Relaxed crystal structures

GdSnGe (Cmcm), relaxed in r2SCAN:
{"group": "Cmcm", "cell": {"a": 4.272, "b": 16.992, "c": 4.036}, "sites": [["Gd", "4c", 0, 0.0963, 0.25], ["Ge", "4c", 0, 0.4517, 0.25], ["Sn", "4c", 0, 0.7434, 0.25]]}

Gd2AuGe (Amm2), relaxed in r2SCAN:
{"group": "Amm2", "cell": {"a": 4.293, "b": 4.113, "c": 11.042}, "sites": [["Gd", "2a", 0, 0, 0.139], ["Ge", "2a", 0, 0, 0.4163], ["Gd", "2b", 0.5, 0, 0.8615], ["Au", "2b", 0.5, 0, 0.583]]}

Gd2PtGe (Amm2), relaxed in r2SCAN:
{"group": "Amm2", "cell": {"a": 4.258, "b": 3.992, "c": 10.961}, "sites": [["Gd", "2a", 0, 0, 0.139], ["Ge", "2a", 0, 0, 0.4222], ["Gd", "2b", 0.5, 0, 0.8621], ["Pt", "2b", 0.5, 0, 0.5876]]}

Gd2IrGe (Amm2), relaxed in r2SCAN:
{"group": "Amm2", "cell": {"a": 4.12, "b": 4.131, "c": 10.682}, "sites": [["Gd", "2a", 0, 0, 0.139], ["Ge", "2a", 0, 0, 0.4302], ["Gd", "2b", 0.5, 0, 0.8594], ["Ir", "2b", 0.5, 0, 0.5802]]}

Gd2OsGe (Amm2), relaxed in r2SCAN:
{"group": "Amm2", "cell": {"a": 3.993, "b": 4.246, "c": 10.789}, "sites": [["Gd", "2a", 0, 0, 0.139], ["Ge", "2a", 0, 0, 0.4371], ["Gd", "2b", 0.5, 0, 0.8591], ["Os", "2b", 0.5, 0, 0.5804]]}
